Relaxed point defects in NaLiMgZn2Sn2S8 (P-4)

Each is one defect in a periodic cell, named by the atoms that it adds and removes. Nearby atoms may have rearranged, and its site needn't be the most stable one. Unless it was free, the lattice is the bulk crystal's, which may come from another functional.

Sn in place of one Li atom (Li3Mg4Na4S32Sn9Zn8, charge +1), loosely relaxed in r2SCAN:
60
Lattice="10.8406 0 0 0 10.8406 0 0 0 11.8446" pbc="T T T"
Sn 2.609 2.849 0.008
Na 10.768 5.481 0.003
Na 5.45 10.802 0.03
S 6.843 1.434 1.717
S 9.462 3.95 1.714
S 1.417 6.846 1.714
S 6.851 6.886 1.725
S 9.467 9.35 1.718
S 4.042 9.353 1.726
S 1.311 1.285 1.846
S 4.225 4.076 1.868
Sn 8.144 5.413 3.12
Zn 0.007 8.097 3.147
Sn 8.158 10.807 3.112
Zn 5.526 2.64 3.22
Zn 10.794 2.72 3.189
Sn 2.729 5.478 3.187
Zn 5.463 8.123 3.152
Sn 2.75 10.732 3.205
S 1.27 4.121 4.543
S 4.18 1.269 4.568
S 9.588 1.264 4.566
S 6.681 4.151 4.574
S 4.201 6.743 4.597
S 9.596 6.697 4.554
S 1.232 9.503 4.595
S 6.686 9.556 4.555
Mg 2.718 2.7 5.915
Mg 8.101 2.681 5.882
Mg 8.136 8.126 5.919
Mg 2.725 8.143 5.951
S 9.474 4.188 7.201
S 1.261 6.699 7.24
S 1.294 1.248 7.277
S 6.716 1.227 7.28
S 4.141 4.16 7.274
S 6.698 6.684 7.29
S 4.141 9.602 7.3
S 9.544 9.596 7.29
Sn 10.74 2.706 8.592
Zn 2.745 5.514 8.589
Sn 5.481 2.737 8.675
Zn 8.122 5.435 8.678
Sn 5.431 8.142 8.731
Sn 10.826 8.131 8.712
Zn 2.66 10.786 8.669
Zn 8.134 10.829 8.705
S 1.254 4.222 9.882
S 4.032 1.336 10.069
S 9.39 1.418 10.105
S 6.878 4.035 10.127
S 3.958 6.813 10.111
S 9.352 6.839 10.105
S 1.443 9.434 10.131
S 6.877 9.452 10.136
Li 8.133 2.716 11.839
Na 5.477 5.501 11.822
Li 2.709 8.127 11.84
Li 8.13 8.144 11.842
Na 10.778 10.799 11.812

Sn in place of one Zn atom (Li4Mg4Na4S32Sn9Zn7, charge +2), loosely relaxed in r2SCAN:
60
Lattice="10.8406 0 0 0 10.8406 0 0 0 11.8446" pbc="T T T"
S 1.414 1.387 1.691
S 6.842 1.476 1.708
S 3.999 3.938 1.71
S 9.434 4.019 1.699
S 1.374 6.879 1.717
S 6.801 6.874 1.701
S 4.044 9.375 1.693
S 9.467 9.372 1.716
Sn 0.004 2.701 3.139
Zn 5.421 2.707 3.127
Sn 2.786 5.497 3.055
Zn 5.42 8.126 3.145
Sn 8.058 10.759 3.053
Sn 8.064 5.506 3.191
Zn 0 8.126 3.163
Sn 2.788 10.744 3.187
S 4.17 1.307 4.544
S 6.661 4.119 4.546
S 9.552 1.265 4.579
S 1.278 4.159 4.578
S 4.176 6.716 4.57
S 9.589 6.717 4.58
S 6.656 9.55 4.565
S 1.245 9.551 4.573
Mg 2.758 2.66 6.026
Mg 8.069 2.761 6.026
Mg 2.708 8.128 5.982
Mg 8.118 8.134 5.982
S 1.272 1.233 7.289
S 6.695 1.236 7.301
S 4.147 4.172 7.301
S 9.569 4.177 7.285
S 1.287 6.65 7.288
S 6.697 6.661 7.299
S 4.146 9.588 7.293
S 9.556 9.598 7.285
Sn 5.418 2.702 8.745
Sn 10.838 2.705 8.725
Zn 2.715 5.422 8.705
Zn 8.13 5.421 8.694
Sn 5.418 8.125 8.742
Sn 10.838 8.123 8.713
Zn 2.714 10.826 8.692
Zn 8.127 10.827 8.703
S 3.952 1.388 10.126
S 9.388 1.39 10.118
S 1.448 4.022 10.118
S 6.88 4.023 10.124
S 3.963 6.804 10.134
S 9.37 6.826 10.11
S 1.466 9.425 10.107
S 6.873 9.448 10.132
Li 8.095 2.659 11.737
Li 2.726 2.756 11.747
Na 5.428 0.023 11.818
Na 5.409 5.396 11.821
Na 0.03 5.477 11.769
Li 2.702 8.123 11.798
Li 8.127 8.138 11.799
Na 10.803 10.778 11.766

Mg in place of one Na atom (Li8Mg9Na7S64Sn16Zn16, charge +1), relaxed in r2SCAN:
120
Lattice="-10.8406 -10.8406 0 10.8406 -10.8406 0 0 -10.8406 11.8446" pbc="T T T"
Li -2.742 -18.943 0.018
Na 0.008 -16.227 -0.001
Li -8.102 -13.587 0.017
Li -2.705 -13.552 0.007
Na -5.378 -10.84 0
Na 5.394 -10.844 0
Li 2.703 -8.137 0.008
Na 0.006 -5.454 0.002
Na -5.411 -5.421 0
S 1.328 -20.301 1.561
S 9.508 -12.223 1.559
S -1.409 -17.688 1.678
S 4.02 -17.717 1.708
S -4.03 -14.805 1.712
S 1.391 -14.79 1.713
S 6.819 -14.802 1.714
S -6.789 -12.312 1.678
S -1.388 -12.292 1.709
S 4.017 -12.296 1.71
S -4.021 -9.38 1.715
S 1.387 -9.386 1.715
S 6.786 -9.366 1.683
S -1.394 -6.887 1.709
S 4.029 -6.872 1.708
S 1.407 -3.989 1.684
Sn 2.705 -21.718 3.048
Sn -2.705 -21.644 3.048
Zn 0.03 -24.402 3.073
Zn -5.439 -18.964 3.148
Zn -0.035 -18.958 3.071
Zn 5.429 -18.964 3.127
Sn -8.128 -16.272 3.117
Sn 8.133 -16.273 3.103
Sn -2.711 -16.249 3.116
Sn 2.707 -16.248 3.1
Zn -5.405 -13.552 3.148
Zn 5.404 -13.554 3.126
Zn -0.005 -13.542 3.144
Sn -2.704 -10.839 3.109
Sn 2.705 -10.84 3.112
Zn 0.001 -8.133 3.144
S 1.237 -22.968 4.494
S -1.237 -20.394 4.494
S 4.113 -20.389 4.487
S -4.158 -17.559 4.54
S 1.25 -17.595 4.487
S -6.683 -14.962 4.541
S 9.59 -14.928 4.491
S 6.726 -12.135 4.484
S 6.68 -17.555 4.554
S -1.253 -14.964 4.555
S 4.16 -14.968 4.553
S -4.16 -12.124 4.55
S 1.248 -12.122 4.552
S -1.247 -9.558 4.551
S 4.162 -9.557 4.553
S 1.254 -6.716 4.555
Mg -2.692 -24.383 5.919
Mg 2.694 -24.387 5.911
Mg -2.697 -18.978 5.91
Mg 2.689 -18.981 5.918
Mg -2.706 -13.54 5.933
Mg 2.7 -13.535 5.926
Mg -2.704 -8.152 5.925
Mg 2.704 -8.146 5.933
S 1.285 -25.842 7.297
S -1.287 -22.923 7.293
S 4.113 -22.935 7.294
S -4.12 -20.425 7.295
S 1.279 -20.437 7.29
S -6.725 -17.521 7.304
S -1.293 -17.522 7.299
S 4.118 -17.518 7.292
S -4.123 -15.001 7.304
S 6.711 -15.001 7.287
S 6.752 -20.431 7.357
S 9.538 -17.566 7.36
S 1.294 -14.957 7.361
S -1.297 -12.079 7.353
S 4.079 -12.093 7.359
S 1.288 -9.605 7.351
Sn -0.005 -24.383 8.731
Zn -2.703 -21.675 8.708
Zn 2.7 -21.678 8.704
Sn -5.413 -18.967 8.726
Sn 0.003 -18.975 8.733
Sn 5.403 -18.971 8.74
Zn -2.717 -16.275 8.702
Zn 2.714 -16.271 8.725
Zn -8.125 -16.242 8.701
Zn 8.12 -16.244 8.717
Sn -5.432 -13.551 8.725
Sn 5.434 -13.547 8.741
Sn -0.038 -13.543 8.795
Zn -2.725 -10.87 8.777
Zn 2.722 -10.808 8.776
Sn 0.036 -8.133 8.792
S -1.456 -25.7 10.133
S 3.969 -25.706 10.135
S -3.95 -23.078 10.135
S 1.456 -23.077 10.129
S -1.449 -20.288 10.135
S 3.954 -20.287 10.137
S -3.964 -17.66 10.134
S 1.459 -17.666 10.136
S 6.881 -17.668 10.13
S 3.968 -14.858 10.136
S 1.474 -28.475 10.163
S 6.851 -23.094 10.165
S -6.847 -20.272 10.167
S -1.471 -14.89 10.166
S 9.461 -20.346 10.283
S 1.382 -12.176 10.286
Na -5.408 -27.105 11.841
Li 2.706 -24.39 11.84
Na 0.012 -21.683 11.842
Li -2.709 -18.981 11.841
Li -8.102 -18.947 11.831
Li -2.742 -13.582 11.833
Mg 0 -10.842 11.843

Li in place of one Mg atom (Li9Mg7Na8S64Sn16Zn16, charge -1), relaxed in r2SCAN:
120
Lattice="-10.8406 -10.8406 0 10.8406 -10.8406 0 0 -10.8406 11.8446" pbc="T T T"
Li 2.708 -18.975 0.007
Na -0.008 -16.259 0.005
Li -2.71 -13.552 0
Li 2.708 -13.561 0.004
Na -10.826 -10.847 0.007
Na -5.429 -10.846 0.005
Na -5.423 -5.431 0.008
Li -2.711 -2.714 -0.001
Li 2.71 -2.711 0.003
S 1.392 -20.233 1.702
S -1.404 -17.721 1.703
S 4.024 -17.711 1.701
S -4.025 -14.807 1.713
S 1.396 -14.806 1.704
S 6.818 -14.808 1.701
S -6.825 -12.297 1.704
S -1.392 -12.289 1.709
S 4.024 -12.286 1.701
S 9.439 -12.294 1.7
S -4.025 -9.384 1.702
S 1.396 -9.385 1.713
S 6.806 -9.388 1.704
S -1.395 -6.873 1.704
S 4.026 -6.869 1.708
S 1.387 -3.974 1.702
Zn 0.007 -24.377 3.128
Sn -2.705 -21.673 3.107
Sn 2.74 -21.644 3.132
Zn -5.417 -18.965 3.133
Zn 5.377 -19 3.147
Zn 0.042 -18.943 3.146
Sn -8.128 -16.253 3.108
Sn -2.701 -16.264 3.106
Sn 2.676 -16.3 3.129
Sn 8.122 -16.269 3.109
Zn 0.006 -13.559 3.125
Zn 5.409 -13.561 3.124
Zn -5.425 -13.536 3.125
Sn -2.719 -10.838 3.103
Sn 2.708 -10.845 3.111
Zn -0.005 -8.128 3.132
S 1.263 -22.977 4.529
S -1.248 -20.388 4.53
S -4.152 -17.561 4.544
S 6.673 -17.56 4.532
S -6.674 -14.962 4.541
S -1.257 -14.962 4.54
S 4.16 -14.969 4.524
S 9.583 -14.96 4.528
S -4.158 -12.139 4.541
S 1.26 -12.14 4.544
S 6.682 -12.146 4.526
S -1.263 -9.542 4.54
S 4.166 -9.545 4.539
S 1.262 -6.717 4.538
S 4.161 -20.378 4.555
S 1.261 -17.567 4.555
Mg 2.711 -24.371 5.918
Mg -2.686 -18.973 5.924
Li 2.701 -18.981 5.927
Mg 8.109 -18.975 5.926
Mg -2.711 -13.554 5.921
Mg 2.712 -13.577 5.917
Mg 8.131 -13.554 5.921
Mg 2.71 -8.134 5.921
S 1.294 -25.832 7.302
S -1.304 -22.939 7.306
S 4.122 -22.933 7.315
S -4.125 -20.422 7.301
S 1.298 -20.423 7.288
S 6.709 -20.417 7.316
S -6.723 -17.519 7.308
S -1.295 -17.527 7.319
S 4.109 -17.52 7.29
S 9.54 -17.521 7.304
S -4.122 -15.001 7.314
S 1.291 -15.01 7.311
S 6.716 -15.001 7.302
S -1.308 -12.1 7.318
S 4.12 -12.11 7.302
S 1.293 -9.582 7.304
Sn 0.002 -24.378 8.742
Zn -2.702 -21.67 8.721
Zn 2.681 -21.636 8.696
Sn -5.415 -18.97 8.736
Sn 0.041 -19.003 8.718
Sn 5.381 -18.934 8.715
Zn -2.699 -16.271 8.712
Zn 2.734 -16.3 8.698
Zn 8.12 -16.264 8.717
Zn -8.135 -16.249 8.713
Sn 0.007 -13.555 8.737
Sn 5.419 -13.559 8.743
Sn -5.427 -13.542 8.74
Zn -2.724 -10.825 8.717
Zn 2.713 -10.845 8.707
Sn -0.003 -8.126 8.739
S 1.454 -28.492 10.137
S -1.451 -25.706 10.132
S 3.973 -25.713 10.143
S -3.969 -23.072 10.137
S 1.465 -23.082 10.142
S 6.877 -23.077 10.145
S -6.873 -20.286 10.132
S -1.452 -20.283 10.144
S 3.972 -20.286 10.143
S 9.399 -20.291 10.145
S -3.969 -17.654 10.142
S 1.449 -17.652 10.148
S 6.882 -17.661 10.139
S -1.455 -14.862 10.139
S 3.965 -14.865 10.143
S 1.459 -12.232 10.139
Na -5.404 -27.103 11.84
Na 0.01 -21.682 11.84
Na 5.415 -21.677 11.837
Li -2.708 -18.978 11.842
Li 2.711 -18.972 11.837
Li 8.125 -18.975 11.841
Na -0.008 -16.268 11.838

One Na vacancy (Li8Mg8Na7S64Sn16Zn16, charge -1), relaxed in r2SCAN:
119
Lattice="-10.8406 -10.8406 0 10.8406 -10.8406 0 0 -10.8406 11.8446" pbc="T T T"
Li 2.623 -19.046 0.014
Li -2.715 -13.555 0.01
Na -5.44 -10.846 0.006
Na 0.012 -10.843 0
Na 5.427 -10.838 0.004
Li 2.714 -8.132 0.009
Na -5.407 -5.42 0.004
Li -2.625 -2.64 0.01
S 1.274 -20.354 1.607
S 9.567 -12.17 1.607
S -1.395 -17.717 1.707
S 4 -17.73 1.682
S -4.028 -14.809 1.716
S 1.388 -14.808 1.702
S 6.842 -14.785 1.689
S -6.819 -12.299 1.712
S -1.393 -12.289 1.708
S 4.02 -12.294 1.7
S -4.028 -9.388 1.702
S 1.395 -9.388 1.713
S 6.814 -9.387 1.712
S -1.396 -6.875 1.702
S 4.03 -6.874 1.713
S 1.39 -3.971 1.705
Sn -2.651 -21.707 3.049
Zn -0.032 -24.333 3.071
Sn 2.651 -21.659 3.05
Zn -5.409 -18.978 3.134
Zn 0.036 -19.03 3.072
Zn 5.403 -18.97 3.121
Sn -8.134 -16.252 3.104
Sn -2.704 -16.272 3.106
Sn 2.708 -16.269 3.098
Sn 8.133 -16.251 3.101
Zn -0.002 -13.554 3.135
Zn -5.43 -13.544 3.134
Zn 5.437 -13.542 3.12
Sn -2.715 -10.838 3.111
Sn 2.715 -10.843 3.113
Zn 0.001 -8.12 3.133
S 1.261 -22.983 4.528
S -1.257 -20.383 4.525
S 4.142 -20.391 4.508
S -4.166 -17.551 4.546
S 1.262 -17.581 4.512
S 6.68 -17.558 4.527
S -6.669 -14.976 4.545
S -1.254 -14.97 4.542
S 4.165 -14.964 4.524
S 9.588 -14.946 4.514
S -4.152 -12.145 4.545
S 1.262 -12.143 4.54
S 6.703 -12.133 4.511
S -1.256 -9.541 4.536
S 4.16 -9.543 4.546
S 1.262 -6.716 4.542
Mg -8.14 -18.976 5.942
Mg -2.71 -18.987 5.905
Mg 2.72 -18.976 5.912
Mg 8.132 -18.968 5.933
Mg -2.697 -13.556 5.942
Mg 2.71 -13.56 5.935
Mg 8.123 -13.554 5.911
Mg -8.13 -13.543 5.904
S 1.296 -25.837 7.3
S -1.308 -22.944 7.312
S 4.125 -22.941 7.305
S -4.132 -20.424 7.304
S 1.297 -20.42 7.307
S 6.737 -20.425 7.336
S -6.711 -17.514 7.303
S -1.303 -17.528 7.303
S 4.12 -17.523 7.327
S 9.542 -17.547 7.342
S -4.139 -15.009 7.3
S 1.29 -14.978 7.339
S 6.712 -14.999 7.324
S -1.305 -12.103 7.325
S 4.098 -12.098 7.339
S 1.296 -9.581 7.321
Sn -0.002 -24.395 8.738
Zn -2.719 -21.677 8.715
Zn 2.716 -21.681 8.709
Sn -5.428 -18.973 8.744
Sn 0.002 -18.965 8.74
Zn -8.14 -16.271 8.714
Zn 8.131 -16.276 8.726
Zn -2.703 -16.247 8.71
Zn 2.705 -16.244 8.729
Sn -5.411 -13.545 8.745
Sn 5.432 -18.974 8.753
Sn 0.025 -13.49 8.802
Sn 5.409 -13.545 8.755
Zn 2.651 -10.868 8.778
Zn -2.652 -10.808 8.779
Sn -0.022 -8.187 8.803
S 1.458 -28.496 10.141
S -1.455 -25.703 10.146
S 3.971 -25.714 10.134
S 1.458 -23.077 10.136
S 6.874 -23.076 10.146
S -6.872 -20.283 10.143
S -1.448 -20.29 10.139
S 3.964 -20.29 10.144
S -3.96 -17.653 10.133
S -1.458 -14.864 10.135
S -3.965 -23.071 10.151
S 9.513 -20.408 10.241
S 1.455 -17.657 10.151
S 6.9 -17.686 10.165
S 3.949 -14.842 10.166
S 1.334 -12.114 10.241
Na -5.412 -27.106 11.843
Na -0.004 -27.116 11.842
Li 2.711 -24.403 11.839
Li -8.207 -24.309 11.841
Li 8.203 -19.065 11.84
Li -2.714 -18.972 11.84
Na -0.012 -16.25 11.841

Li in place of one Zn atom (Li9Mg8Na8S64Sn16Zn15, charge -1), relaxed in r2SCAN:
120
Lattice="-10.8406 -10.8406 0 10.8406 -10.8406 0 0 -10.8406 11.8446" pbc="T T T"
Na -0.014 -21.672 0.042
Li -2.734 -18.966 0.023
Na -0.003 -16.278 0.032
Li 2.702 -13.567 0.002
Li -8.129 -13.548 0
Na -5.432 -10.844 0.001
Na 5.415 -10.844 0.002
Li -8.114 -8.141 0.024
Na -5.418 -5.428 0.004
Li -2.711 -2.71 0
S 1.463 -20.248 1.645
S -1.466 -17.703 1.648
S 4.04 -17.695 1.718
S -4.056 -14.782 1.697
S 1.411 -14.812 1.716
S 6.818 -14.812 1.696
S -6.788 -12.328 1.7
S -1.392 -12.295 1.701
S 4.013 -12.295 1.695
S 9.412 -12.299 1.717
S -4.024 -9.389 1.702
S 1.393 -9.391 1.706
S 6.792 -9.412 1.716
S -1.398 -6.873 1.704
S 4.017 -6.878 1.7
S 1.388 -3.97 1.701
Sn 2.713 -21.67 3.045
Sn -2.716 -16.279 3.045
Zn -0.004 -24.369 3.122
Zn -5.412 -18.97 3.13
Li -0.007 -18.975 3.138
Zn 5.408 -18.973 3.131
Sn -8.127 -16.257 3.099
Sn 8.127 -16.257 3.108
Zn -5.418 -13.552 3.134
Zn 0 -13.575 3.126
Zn 5.413 -13.556 3.116
Sn -2.712 -10.847 3.101
Sn 2.71 -10.849 3.109
Zn 0 -8.129 3.127
Sn -2.712 -21.67 3.151
Sn 2.705 -16.275 3.15
S 1.281 -22.976 4.511
S 4.174 -20.405 4.525
S 6.688 -17.563 4.54
S -4.17 -17.546 4.527
S -6.675 -14.975 4.542
S -1.277 -14.977 4.513
S 9.585 -14.961 4.534
S 4.188 -14.946 4.537
S 6.648 -12.168 4.53
S -4.16 -12.132 4.544
S 1.256 -12.146 4.538
S -1.254 -9.549 4.534
S 4.156 -9.546 4.539
S 1.26 -6.717 4.533
S -1.293 -20.455 4.6
S 1.295 -17.5 4.598
Mg -2.717 -18.996 5.877
Mg 2.715 -18.961 5.877
Mg -2.709 -13.571 5.899
Mg 2.711 -13.571 5.914
Mg -8.132 -13.542 5.899
Mg 8.125 -13.54 5.909
Mg -2.707 -8.138 5.922
Mg 2.704 -8.135 5.922
S 1.299 -25.837 7.298
S -1.289 -22.939 7.302
S 4.125 -22.941 7.3
S -4.138 -20.425 7.302
S 1.303 -20.422 7.292
S 6.709 -20.423 7.304
S -6.725 -17.521 7.307
S -1.313 -17.529 7.292
S 4.123 -17.522 7.304
S 9.542 -17.524 7.313
S -4.13 -15.006 7.302
S 1.273 -15.005 7.3
S 6.722 -14.998 7.309
S -1.315 -12.109 7.306
S 4.103 -12.103 7.316
S 1.286 -9.581 7.314
Sn -0.004 -24.392 8.736
Zn -2.71 -21.675 8.7
Zn 2.708 -21.677 8.701
Sn -5.419 -18.975 8.734
Sn 0 -18.971 8.713
Sn 5.415 -18.965 8.736
Zn -8.137 -16.259 8.712
Zn -2.709 -16.27 8.703
Zn 2.7 -16.262 8.698
Zn 8.131 -16.259 8.72
Sn -5.423 -13.552 8.734
Sn 0 -13.546 8.74
Sn 5.419 -13.547 8.737
Zn -2.715 -10.836 8.713
Zn 2.697 -10.841 8.729
Sn -0.002 -8.129 8.758
S 1.462 -28.493 10.146
S -1.439 -25.716 10.144
S 3.971 -25.712 10.139
S -3.963 -23.071 10.134
S 1.463 -23.08 10.133
S 6.871 -23.076 10.138
S -6.872 -20.283 10.134
S -1.442 -20.29 10.13
S 3.967 -20.293 10.135
S 9.378 -20.29 10.144
S -3.966 -17.655 10.139
S 1.446 -17.655 10.131
S 6.872 -17.658 10.135
S -1.461 -14.868 10.132
S 3.961 -14.868 10.128
S 1.433 -12.226 10.155
Li -2.715 -24.402 11.843
Na 0.011 -21.689 11.84
Li -2.707 -18.979 11.839
Li 2.704 -18.976 11.837
Na -0.009 -16.261 11.841
Na 5.42 -16.263 11.841

One Li vacancy (Li7Mg8Na8S64Sn16Zn16, charge -1), relaxed in r2SCAN:
119
Lattice="-10.8406 -10.8406 0 10.8406 -10.8406 0 0 -10.8406 11.8446" pbc="T T T"
Na -5.411 -16.253 0.002
Li -2.71 -13.553 0.006
Li 2.706 -13.591 0.003
Li -8.13 -13.52 0.004
Na -5.527 -10.75 0.001
Li 2.709 -8.132 0.001
S -1.37 -17.728 1.725
S -4.027 -14.802 1.716
S 1.401 -14.827 1.733
S 6.779 -14.84 1.663
S -6.828 -12.276 1.734
S -1.393 -12.297 1.714
S 4.023 -12.301 1.694
S 9.476 -12.261 1.663
S -4.055 -9.375 1.728
S 1.39 -9.387 1.704
S 6.819 -9.384 1.698
S -1.407 -6.878 1.698
S 4.03 -6.872 1.703
S 1.39 -3.961 1.695
S 1.44 -20.18 1.761
S 3.975 -17.764 1.762
Zn -0.005 -24.373 3.117
Sn -2.69 -21.677 3.093
Sn 2.684 -21.655 3.137
Zn -5.411 -18.967 3.129
Sn -8.131 -16.251 3.098
Sn -2.697 -16.264 3.1
Sn 2.737 -16.282 3.137
Sn 8.109 -16.261 3.093
Zn 0.01 -13.562 3.133
Zn 5.422 -13.564 3.116
Zn -5.428 -13.534 3.133
Sn -2.72 -10.834 3.099
Sn 2.712 -10.845 3.1
Zn -0.01 -8.128 3.127
Zn 0.047 -18.983 3.166
Zn 5.37 -18.955 3.168
S -4.16 -17.547 4.537
S -6.675 -14.969 4.539
S -1.256 -14.968 4.546
S 9.571 -14.959 4.513
S -4.159 -12.133 4.546
S 1.257 -12.13 4.54
S 6.692 -12.143 4.512
S -1.258 -9.551 4.537
S 4.164 -9.545 4.529
S 1.259 -6.713 4.526
S 1.25 -22.998 4.555
S -1.257 -20.396 4.554
S 4.173 -20.418 4.596
S 1.251 -17.524 4.594
S 6.677 -17.544 4.554
S 4.172 -14.941 4.556
Mg -2.708 -18.971 5.916
Mg 2.711 -18.972 5.922
Mg -8.132 -13.555 5.924
Mg -2.709 -13.552 5.922
Mg 8.131 -13.551 5.921
Mg 2.711 -13.548 5.925
Mg -2.713 -8.129 5.917
Mg 2.709 -8.131 5.921
S 1.264 -9.593 7.249
S 1.286 -25.846 7.289
S -1.307 -22.95 7.332
S 4.128 -22.943 7.307
S -4.099 -20.433 7.287
S 1.294 -20.425 7.314
S 6.713 -20.422 7.305
S -6.689 -17.508 7.25
S -1.298 -17.517 7.308
S 4.12 -17.514 7.316
S 9.515 -17.507 7.291
S -4.124 -15.003 7.301
S 1.289 -14.998 7.308
S 6.724 -14.99 7.33
S -1.303 -12.096 7.303
S 4.13 -12.096 7.291
Sn 0.003 -24.41 8.746
Zn -2.723 -21.679 8.731
Zn 2.711 -21.69 8.713
Sn -5.445 -18.997 8.703
Sn -0.003 -18.969 8.742
Sn 5.426 -18.964 8.74
Zn -8.144 -16.305 8.68
Zn -2.723 -16.269 8.719
Zn 8.147 -16.25 8.732
Zn 2.71 -16.246 8.718
Sn -5.423 -13.56 8.744
Sn 0.003 -13.534 8.743
Sn 5.421 -13.525 8.747
Zn -2.7 -10.826 8.719
Zn 2.725 -10.79 8.68
Sn 0.025 -8.099 8.703
S 1.505 -28.547 10.082
S 3.96 -25.731 10.119
S 1.463 -23.09 10.142
S 6.876 -23.074 10.134
S -1.452 -20.283 10.15
S 3.965 -20.283 10.136
S 9.409 -20.268 10.11
S -6.917 -20.238 10.084
S -3.983 -17.673 10.111
S 1.455 -17.652 10.141
S 6.881 -17.656 10.148
S -1.456 -14.861 10.131
S 3.968 -14.852 10.145
S 1.466 -12.21 10.118
S -1.417 -25.733 10.182
S -3.994 -23.046 10.181
Na 0.096 -32.415 11.843
Li -2.68 -29.818 11.842
Na 0.109 -27.207 11.842
Na 0.003 -21.698 11.843
Na 5.418 -21.683 11.841
Li -2.745 -18.975 11.843
Na -5.517 -16.38 11.843
Na -0.013 -16.26 11.842
Li -2.713 -13.553 11.842
